Relaxed structures from a DFT study of W on Al's site at the antiphase boundary on (110) in RuAl (Pm-3m)

They can include metastable forms and reference structures, such as a clean host or a free molecule. Learned potentials proposed many of the starting structures, and made any amorphous part.

A guest at one site (Al65Ru66W), relaxed in r2SCAN:
132
Lattice="0 8.4377 0 -8.9495 0 0 -1.4916 0.5593 23.3739" pbc="T T T"
Ru -8.938 1.82 0.941
Ru -5.96 1.82 0.942
Ru -2.974 1.82 0.942
Al -7.449 3.93 0.943
Al -4.469 3.929 0.944
Al -1.481 3.93 0.944
Ru -8.94 6.037 0.944
Ru -5.957 6.037 0.944
Ru -2.975 6.037 0.945
Al -7.45 8.147 0.94
Al -4.471 8.149 0.934
Al -1.478 8.148 0.934
Ru -8.938 3.94 3.049
Ru -2.973 3.94 3.048
Ru -8.94 8.158 3.041
Ru -5.956 8.159 3.041
Ru -2.973 8.158 3.028
Al -7.448 1.832 3.06
Al -4.468 1.832 3.051
Al -1.478 1.832 3.051
Ru -5.956 3.941 3.05
Al -7.448 6.049 3.063
Al -4.468 6.049 3.058
Al -1.478 6.048 3.057
Ru -2.972 1.844 5.146
Al -7.449 8.166 5.144
Al -4.444 8.163 5.133
Al -1.503 8.163 5.132
Ru -8.944 1.83 5.164
Ru -5.951 1.829 5.165
Al -7.447 3.947 5.165
Al -4.473 3.947 5.164
Al -1.473 3.947 5.162
Ru -8.94 6.066 5.172
Ru -5.954 6.066 5.172
Ru -2.973 6.051 5.156
Al -4.445 1.835 7.234
Al -1.502 1.834 7.235
Al -7.45 1.86 7.22
Al -7.449 6.026 7.249
Al -4.458 6.049 7.249
Al -1.49 6.049 7.249
Ru -8.948 3.938 7.309
Ru -5.95 3.939 7.309
Ru -2.973 3.944 7.276
Ru -8.933 8.165 7.296
Ru -5.967 8.166 7.296
Ru -2.974 8.155 7.277
Al -7.446 3.981 9.333
Al -4.427 3.985 9.326
Al -1.519 3.984 9.327
Al -4.445 8.19 9.335
Al -1.499 8.192 9.336
Ru -8.951 1.846 9.446
Ru -5.941 1.845 9.445
W -7.447 8.219 9.352
Ru -2.973 1.846 9.468
Ru -8.941 6.085 9.476
Ru -5.956 6.085 9.477
Ru -2.971 6.08 9.479
Ru -7.454 2.319 11.558
Ru -4.478 2.346 11.559
Ru -1.484 2.346 11.559
Ru -7.454 6.587 11.611
Ru -4.466 6.553 11.582
Ru -1.494 6.553 11.581
Al -8.932 4.444 11.73
Al -5.979 4.445 11.729
Al -2.979 4.438 11.739
Al -2.98 8.665 11.744
Al -8.954 8.656 11.751
Al -5.955 8.656 11.752
Al -8.943 2.352 13.789
Al -5.963 2.351 13.789
Al -2.978 2.356 13.789
Ru -7.453 4.452 13.774
Ru -4.473 4.461 13.764
Ru -1.485 4.461 13.765
Al -8.948 6.57 13.809
Al -5.958 6.571 13.81
Al -2.977 6.572 13.802
Ru -7.453 8.682 13.787
Ru -4.468 8.682 13.774
Ru -1.487 8.683 13.775
Ru -7.454 2.353 15.892
Ru -4.472 2.351 15.886
Ru -1.486 2.351 15.886
Al -8.95 4.463 15.889
Al -5.957 4.463 15.889
Al -2.978 4.461 15.882
Ru -7.454 6.565 15.896
Ru -4.469 6.571 15.895
Ru -1.49 6.57 15.895
Al -8.945 8.681 15.894
Al -5.963 8.681 15.893
Al -2.978 8.684 15.892
Al -8.947 2.361 17.991
Al -5.96 2.36 17.992
Al -2.979 2.36 17.99
Ru -7.454 4.47 18.001
Ru -4.469 4.47 18
Ru -1.489 4.47 18.001
Al -8.946 6.579 17.995
Al -5.961 6.579 17.996
Al -2.979 6.58 17.997
Ru -7.454 8.69 18.003
Ru -4.471 8.689 18.002
Ru -1.488 8.69 18.003
Ru -7.453 2.37 20.102
Ru -4.469 2.37 20.103
Ru -1.487 2.369 20.103
Al -8.945 4.478 20.105
Al -5.959 4.478 20.106
Al -2.978 4.478 20.107
Ru -7.453 6.587 20.104
Ru -4.47 6.588 20.106
Ru -1.486 6.589 20.105
Al -8.944 8.697 20.105
Al -5.961 8.697 20.107
Al -2.978 8.697 20.107
Al -8.943 2.374 22.209
Al -5.96 2.373 22.21
Al -2.976 2.373 22.21
Ru -7.451 4.483 22.21
Ru -4.468 4.483 22.213
Ru -1.484 4.483 22.211
Al -8.942 6.593 22.212
Al -5.96 6.593 22.211
Al -2.975 6.593 22.212
Ru -7.452 8.702 22.208
Ru -4.468 8.702 22.21
Ru -1.483 8.702 22.208

A guest at one site (Al65Ru66W), relaxed in r2SCAN:
132
Lattice="0 8.4377 0 -8.9495 0 0 -1.4916 0.5593 23.3739" pbc="T T T"
Ru -8.941 1.814 0.933
Ru -5.956 1.815 0.933
Ru -2.973 1.815 0.918
Al -7.449 3.925 0.946
Al -4.467 3.927 0.94
Al -1.48 3.927 0.94
Ru -8.938 6.034 0.944
Ru -5.958 6.033 0.944
Ru -2.973 6.033 0.944
Al -7.449 8.145 0.946
Al -4.467 8.142 0.94
Al -1.481 8.142 0.94
Al -7.448 1.818 3.035
Al -4.441 1.818 3.02
Al -1.505 1.818 3.02
Ru -2.973 3.933 3.041
Ru -2.973 8.141 3.041
Ru -8.941 3.919 3.053
Ru -5.953 3.92 3.052
Al -7.448 6.037 3.06
Al -4.471 6.038 3.06
Al -1.474 6.038 3.059
Ru -8.942 8.155 3.052
Ru -5.952 8.155 3.051
Al -7.449 3.954 5.141
Al -7.448 8.12 5.141
Ru -8.947 1.82 5.154
Ru -5.95 1.82 5.152
Ru -2.973 1.821 5.16
Al -4.453 3.933 5.155
Al -1.495 3.933 5.155
Ru -8.946 6.041 5.179
Ru -5.95 6.04 5.178
Ru -2.973 6.04 5.158
Al -4.454 8.14 5.155
Al -1.494 8.14 5.155
W -7.449 1.817 7.203
Al -4.449 1.812 7.266
Al -1.5 1.813 7.267
Ru -8.944 3.927 7.285
Ru -5.955 3.927 7.285
Ru -2.976 3.916 7.289
Al -7.449 6.031 7.256
Al -4.431 6.033 7.258
Al -1.519 6.031 7.259
Ru -8.941 8.138 7.289
Ru -5.958 8.139 7.29
Ru -2.975 8.148 7.288
Al -7.448 3.959 9.343
Al -4.457 3.951 9.333
Al -1.488 3.951 9.334
Al -7.447 8.16 9.347
Al -4.454 8.171 9.334
Al -1.49 8.171 9.333
Ru -8.937 1.825 9.478
Ru -5.953 1.824 9.482
Ru -2.971 1.832 9.499
Ru -8.946 6.048 9.464
Ru -5.948 6.047 9.464
Ru -2.971 6.048 9.484
Ru -7.458 2.361 11.584
Ru -4.471 2.358 11.591
Ru -1.495 2.359 11.59
Ru -7.455 6.574 11.569
Ru -4.474 6.573 11.574
Ru -1.488 6.572 11.575
Al -8.948 4.453 11.739
Al -5.962 4.453 11.737
Al -2.98 4.454 11.742
Al -8.948 8.674 11.739
Al -5.963 8.674 11.739
Al -2.979 8.669 11.742
Al -8.944 2.379 13.803
Al -5.963 2.379 13.803
Al -2.976 2.38 13.801
Ru -7.451 4.488 13.772
Ru -4.47 4.488 13.773
Ru -1.486 4.489 13.774
Al -8.942 6.597 13.796
Al -5.963 6.598 13.794
Al -2.978 6.597 13.796
Ru -7.452 8.706 13.773
Ru -4.469 8.705 13.772
Ru -1.485 8.704 13.773
Ru -7.453 2.37 15.894
Ru -4.47 2.37 15.892
Ru -1.487 2.37 15.893
Al -8.944 4.482 15.887
Al -5.962 4.482 15.888
Al -2.979 4.482 15.889
Ru -7.453 6.589 15.891
Ru -4.471 6.59 15.89
Ru -1.487 6.589 15.891
Al -8.945 8.7 15.888
Al -5.961 8.701 15.888
Al -2.979 8.701 15.888
Al -8.946 2.374 17.993
Al -5.962 2.374 17.993
Al -2.979 2.374 17.993
Ru -7.455 4.484 17.999
Ru -4.471 4.484 17.999
Ru -1.487 4.484 17.999
Al -8.945 6.593 17.994
Al -5.961 6.592 17.995
Al -2.981 6.593 17.994
Ru -7.455 8.702 18
Ru -4.471 8.702 17.999
Ru -1.488 8.702 18
Ru -7.455 2.378 20.1
Ru -4.47 2.378 20.1
Ru -1.486 2.377 20.1
Al -8.944 4.486 20.104
Al -5.961 4.486 20.104
Al -2.977 4.486 20.104
Ru -7.454 6.597 20.104
Ru -4.471 6.597 20.106
Ru -1.487 6.596 20.104
Al -8.944 8.705 20.105
Al -5.961 8.705 20.104
Al -2.978 8.705 20.104
Al -8.943 2.375 22.205
Al -5.964 2.375 22.198
Al -2.971 2.375 22.199
Ru -7.451 4.485 22.208
Ru -4.468 4.485 22.209
Ru -1.484 4.485 22.208
Al -8.943 6.594 22.211
Al -5.96 6.594 22.213
Al -2.975 6.594 22.213
Ru -7.451 8.702 22.208
Ru -4.468 8.703 22.209
Ru -1.484 8.702 22.208

A guest at one site (Al65Ru66W), relaxed in r2SCAN:
132
Lattice="0 8.4377 0 -8.9495 0 0 -1.4916 0.5593 23.3739" pbc="T T T"
Ru -8.943 1.807 0.946
Ru -5.954 1.808 0.945
Ru -2.975 1.817 0.935
Al -7.45 3.924 0.946
Al -4.472 3.924 0.943
Al -1.477 3.924 0.943
Ru -8.943 6.038 0.945
Ru -5.954 6.038 0.945
Ru -2.974 6.028 0.935
Al -7.449 8.143 0.927
Al -4.448 8.142 0.912
Al -1.502 8.143 0.911
Al -7.448 1.836 3.041
Al -4.454 1.822 3.05
Al -1.493 1.822 3.05
Ru -2.973 3.927 3.041
Al -7.449 6.018 3.04
Al -4.455 6.033 3.05
Al -1.493 6.032 3.05
Ru -8.948 8.145 3.037
Ru -5.95 8.146 3.038
Ru -2.972 8.146 3.042
Ru -8.946 3.927 3.063
Ru -5.95 3.927 3.061
W -7.449 8.147 5.141
Ru -8.945 1.822 5.166
Ru -5.951 1.822 5.165
Ru -2.974 1.81 5.167
Al -7.448 3.927 5.16
Al -4.43 3.927 5.163
Al -1.518 3.927 5.164
Ru -8.945 6.036 5.165
Ru -5.952 6.037 5.165
Ru -2.974 6.049 5.167
Al -4.453 8.146 5.163
Al -1.495 8.146 5.163
Al -7.449 1.829 7.275
Al -4.457 1.817 7.269
Al -1.493 1.818 7.268
Ru -8.944 3.923 7.27
Ru -5.955 3.923 7.27
Ru -2.976 3.923 7.292
Al -7.449 6.017 7.274
Al -4.458 6.027 7.268
Al -1.492 6.026 7.268
Ru -8.945 8.142 7.293
Ru -5.955 8.143 7.293
Ru -2.975 8.141 7.295
Al -7.447 3.954 9.315
Al -4.474 3.954 9.318
Al -1.473 3.955 9.318
Al -7.448 8.173 9.339
Al -4.446 8.175 9.353
Al -1.5 8.175 9.354
Ru -8.939 1.825 9.477
Ru -5.954 1.823 9.478
Ru -2.971 1.838 9.486
Ru -2.973 6.043 9.484
Ru -8.939 6.058 9.477
Ru -5.954 6.059 9.478
Ru -7.454 2.357 11.576
Ru -4.472 2.358 11.579
Ru -1.487 2.357 11.578
Ru -7.454 6.574 11.579
Ru -4.472 6.576 11.582
Ru -1.489 6.577 11.581
Al -8.945 4.453 11.735
Al -5.963 4.452 11.735
Al -2.979 4.452 11.733
Al -8.945 8.673 11.74
Al -5.962 8.673 11.74
Al -2.979 8.674 11.749
Al -8.943 2.38 13.794
Al -5.962 2.38 13.795
Al -2.977 2.379 13.795
Ru -7.452 4.487 13.771
Ru -4.469 4.487 13.77
Ru -1.486 4.487 13.77
Al -8.944 6.597 13.796
Al -5.961 6.598 13.797
Al -2.977 6.598 13.797
Ru -7.451 8.706 13.772
Ru -4.469 8.707 13.775
Ru -1.484 8.707 13.775
Ru -7.453 2.371 15.889
Ru -4.47 2.371 15.889
Ru -1.486 2.371 15.889
Al -8.945 4.483 15.885
Al -5.96 4.482 15.887
Al -2.979 4.483 15.887
Ru -7.453 6.589 15.89
Ru -4.47 6.59 15.89
Ru -1.487 6.589 15.889
Al -8.944 8.701 15.888
Al -5.962 8.701 15.887
Al -2.977 8.701 15.888
Al -8.945 2.373 17.991
Al -5.962 2.374 17.991
Al -2.978 2.374 17.991
Ru -7.455 4.483 17.998
Ru -4.471 4.483 18
Ru -1.487 4.484 17.998
Al -8.945 6.593 17.991
Al -5.962 6.592 17.992
Al -2.978 6.592 17.992
Ru -7.454 8.702 17.996
Ru -4.47 8.702 17.996
Ru -1.487 8.703 17.997
Ru -7.454 2.377 20.101
Ru -4.47 2.378 20.101
Ru -1.486 2.377 20.101
Al -8.944 4.485 20.103
Al -5.962 4.485 20.105
Al -2.976 4.486 20.105
Ru -7.454 6.596 20.101
Ru -4.47 6.596 20.101
Ru -1.486 6.596 20.101
Al -8.944 8.704 20.099
Al -5.965 8.704 20.094
Al -2.974 8.704 20.095
Al -8.943 2.373 22.214
Al -5.961 2.376 22.207
Al -2.974 2.376 22.208
Ru -7.454 4.483 22.208
Ru -4.468 4.484 22.208
Ru -1.482 4.483 22.208
Al -8.943 6.594 22.213
Al -5.961 6.591 22.207
Al -2.974 6.591 22.208
Ru -7.45 8.702 22.2
Ru -4.468 8.703 22.188
Ru -1.485 8.703 22.2

A guest at one site (Al65Ru66W), relaxed in r2SCAN:
132
Lattice="0 8.4377 0 -8.9495 0 0 -1.4916 0.5593 23.3739" pbc="T T T"
Ru -8.947 1.818 0.946
Ru -5.95 1.818 0.945
Ru -2.974 1.806 0.946
Al -7.449 3.924 0.945
Al -4.433 3.924 0.944
Al -1.516 3.924 0.944
Ru -8.948 6.027 0.946
Ru -5.949 6.027 0.945
Ru -2.974 6.039 0.946
W -7.449 8.143 0.947
Al -4.454 8.142 0.944
Al -1.495 8.143 0.942
Ru -8.943 3.923 3.043
Ru -5.951 3.924 3.042
Al -7.448 1.83 3.071
Al -4.456 1.819 3.067
Al -1.491 1.82 3.067
Ru -2.973 3.924 3.06
Al -7.448 6.018 3.071
Al -4.455 6.029 3.067
Al -1.492 6.028 3.067
Ru -8.948 8.142 3.063
Ru -5.948 8.142 3.065
Ru -2.972 8.143 3.059
Ru -8.941 1.812 5.163
Ru -5.955 1.811 5.163
Ru -2.973 1.821 5.172
Al -7.448 3.925 5.165
Al -4.471 3.924 5.165
Al -1.477 3.924 5.165
Ru -8.942 6.042 5.163
Ru -5.955 6.043 5.163
Ru -2.973 6.032 5.173
Al -7.449 8.143 5.18
Al -4.448 8.143 5.196
Al -1.498 8.143 5.196
Al -7.449 1.807 7.257
Al -4.467 1.808 7.263
Al -1.482 1.808 7.263
Ru -8.941 3.918 7.286
Ru -5.958 3.918 7.286
Ru -2.975 3.918 7.285
Al -7.449 6.025 7.256
Al -4.467 6.025 7.262
Al -1.482 6.025 7.263
Ru -8.942 8.136 7.294
Ru -5.958 8.137 7.294
Ru -2.975 8.136 7.304
Al -7.447 3.952 9.321
Al -4.465 3.952 9.32
Al -1.481 3.952 9.319
Al -7.448 8.171 9.326
Al -4.468 8.171 9.332
Al -1.478 8.171 9.332
Ru -8.937 1.829 9.479
Ru -5.955 1.829 9.48
Ru -2.972 1.829 9.479
Ru -8.938 6.047 9.479
Ru -5.956 6.047 9.479
Ru -2.972 6.047 9.48
Ru -7.454 2.363 11.576
Ru -4.472 2.362 11.575
Ru -1.487 2.361 11.575
Ru -7.456 6.581 11.575
Ru -4.473 6.581 11.575
Ru -1.488 6.581 11.576
Al -8.946 4.458 11.731
Al -5.962 4.458 11.732
Al -2.979 4.457 11.732
Al -8.945 8.677 11.732
Al -5.963 8.677 11.731
Al -2.979 8.677 11.732
Al -8.944 2.383 13.791
Al -5.961 2.383 13.791
Al -2.977 2.383 13.791
Ru -7.453 4.491 13.768
Ru -4.469 4.491 13.768
Ru -1.486 4.491 13.767
Al -8.944 6.602 13.791
Al -5.961 6.602 13.791
Al -2.977 6.602 13.791
Ru -7.453 8.71 13.766
Ru -4.469 8.71 13.765
Ru -1.485 8.71 13.766
Ru -7.454 2.374 15.885
Ru -4.47 2.374 15.885
Ru -1.487 2.374 15.885
Al -8.945 4.485 15.883
Al -5.962 4.486 15.885
Al -2.978 4.486 15.885
Ru -7.454 6.592 15.885
Ru -4.471 6.592 15.885
Ru -1.486 6.592 15.885
Al -8.945 8.704 15.88
Al -5.965 8.704 15.875
Al -2.975 8.704 15.875
Al -8.945 2.375 17.992
Al -5.964 2.377 17.988
Al -2.977 2.377 17.988
Ru -7.456 4.486 17.996
Ru -4.471 4.485 17.995
Ru -1.485 4.486 17.995
Al -8.945 6.595 17.992
Al -5.964 6.593 17.987
Al -2.977 6.593 17.988
Ru -7.453 8.705 17.988
Ru -4.471 8.704 17.977
Ru -1.488 8.705 17.988
Ru -7.452 2.373 20.102
Ru -4.471 2.383 20.093
Ru -1.489 2.373 20.102
Al -8.945 4.487 20.107
Al -5.966 4.486 20.105
Al -2.972 4.487 20.104
Ru -7.451 6.602 20.102
Ru -4.471 6.593 20.092
Ru -1.488 6.603 20.102
Al -8.944 8.706 20.091
Al -5.945 8.706 20.075
Al -2.995 8.705 20.074
Al -8.943 2.39 22.197
Al -5.95 2.379 22.202
Al -2.986 2.379 22.203
Ru -7.447 4.484 22.22
Ru -4.467 4.484 22.201
Ru -1.49 4.484 22.221
Al -8.943 6.577 22.197
Al -5.95 6.589 22.202
Al -2.986 6.589 22.202
Ru -7.444 8.703 22.199
Ru -4.469 8.703 22.202
Ru -1.492 8.702 22.199

A guest at one site (Al65Ru66W), relaxed in r2SCAN:
132
Lattice="0 8.4377 0 -8.9495 0 0 -1.4916 0.5593 23.3739" pbc="T T T"
Ru -8.945 6.032 0.938
Ru -5.951 6.032 0.937
Ru -8.946 1.814 0.958
Ru -5.951 1.814 0.959
Ru -2.973 1.812 0.954
Al -7.449 3.941 0.959
Al -4.456 3.928 0.954
Al -1.493 3.929 0.953
Ru -2.974 6.032 0.956
Al -7.449 8.126 0.958
Al -4.457 8.139 0.953
Al -1.491 8.138 0.953
Al -7.449 1.815 3.073
Al -4.448 1.815 3.088
Al -1.497 1.815 3.087
Ru -8.941 3.919 3.053
Ru -5.954 3.918 3.053
Ru -2.972 3.928 3.062
Al -7.447 6.034 3.057
Al -4.47 6.034 3.059
Al -1.477 6.034 3.058
Ru -8.94 8.148 3.052
Ru -5.954 8.148 3.052
Ru -2.972 8.14 3.061
Ru -8.941 1.818 5.172
Ru -5.956 1.818 5.173
Ru -2.973 1.818 5.182
Al -7.448 3.923 5.165
Al -4.467 3.927 5.169
Al -1.481 3.927 5.17
Ru -8.937 6.037 5.164
Ru -5.958 6.037 5.165
Ru -2.973 6.037 5.165
Al -7.448 8.145 5.164
Al -4.466 8.142 5.169
Al -1.481 8.142 5.169
Al -7.45 1.808 7.262
Al -4.469 1.808 7.267
Al -1.48 1.808 7.267
Ru -8.941 3.92 7.286
Ru -5.958 3.919 7.286
Ru -2.974 3.919 7.286
Al -7.448 6.027 7.261
Al -4.467 6.027 7.259
Al -1.482 6.027 7.258
Ru -8.94 8.137 7.286
Ru -5.958 8.137 7.286
Ru -2.974 8.138 7.285
Al -7.447 3.953 9.321
Al -4.464 3.953 9.32
Al -1.481 3.953 9.321
Al -7.446 8.172 9.321
Al -4.463 8.17 9.321
Al -1.481 8.171 9.321
Ru -8.937 1.829 9.477
Ru -5.955 1.829 9.477
Ru -2.972 1.829 9.477
Ru -8.937 6.05 9.476
Ru -5.954 6.049 9.476
Ru -2.97 6.047 9.476
Ru -7.456 2.361 11.573
Ru -4.472 2.362 11.572
Ru -1.489 2.362 11.572
Ru -7.456 6.578 11.574
Ru -4.473 6.581 11.574
Ru -1.489 6.579 11.573
Al -8.947 4.457 11.729
Al -5.963 4.457 11.729
Al -2.981 4.458 11.729
Al -8.946 8.675 11.729
Al -5.963 8.675 11.729
Al -2.98 8.676 11.73
Al -8.944 2.382 13.788
Al -5.964 2.383 13.783
Al -2.975 2.383 13.783
Ru -7.453 4.491 13.764
Ru -4.47 4.491 13.764
Ru -1.486 4.491 13.764
Al -8.945 6.602 13.789
Al -5.962 6.601 13.792
Al -2.977 6.602 13.791
Ru -7.453 8.709 13.764
Ru -4.469 8.709 13.764
Ru -1.485 8.71 13.764
Ru -7.452 2.373 15.878
Ru -4.47 2.373 15.868
Ru -1.488 2.373 15.877
Al -8.945 4.483 15.886
Al -5.963 4.486 15.88
Al -2.977 4.486 15.881
Ru -7.456 6.591 15.886
Ru -4.471 6.592 15.885
Ru -1.486 6.592 15.885
Al -8.945 8.705 15.885
Al -5.963 8.702 15.88
Al -2.977 8.702 15.881
Al -8.945 2.375 17.977
Al -5.947 2.375 17.963
Al -2.996 2.375 17.962
Ru -7.453 4.481 17.998
Ru -4.472 4.488 17.988
Ru -1.489 4.48 17.998
Al -8.947 6.594 17.993
Al -5.967 6.594 17.992
Al -2.974 6.594 17.991
Ru -7.452 8.709 17.997
Ru -4.472 8.701 17.988
Ru -1.49 8.71 17.997
Ru -7.447 2.376 20.092
Ru -4.471 2.378 20.096
Ru -1.493 2.377 20.091
Al -8.945 4.502 20.092
Al -5.953 4.49 20.097
Al -2.987 4.489 20.097
Ru -7.448 6.597 20.112
Ru -4.47 6.596 20.094
Ru -1.493 6.597 20.113
Al -8.945 8.688 20.09
Al -5.951 8.7 20.097
Al -2.988 8.7 20.096
W -8.942 2.375 22.212
Al -5.948 2.374 22.213
Al -2.987 2.375 22.211
Ru -7.444 4.49 22.212
Ru -4.469 4.476 22.212
Ru -1.492 4.49 22.213
Al -8.942 6.594 22.212
Al -5.925 6.594 22.212
Al -3.01 6.593 22.212
Ru -7.444 8.698 22.211
Ru -4.466 8.712 22.212
Ru -1.491 8.698 22.211
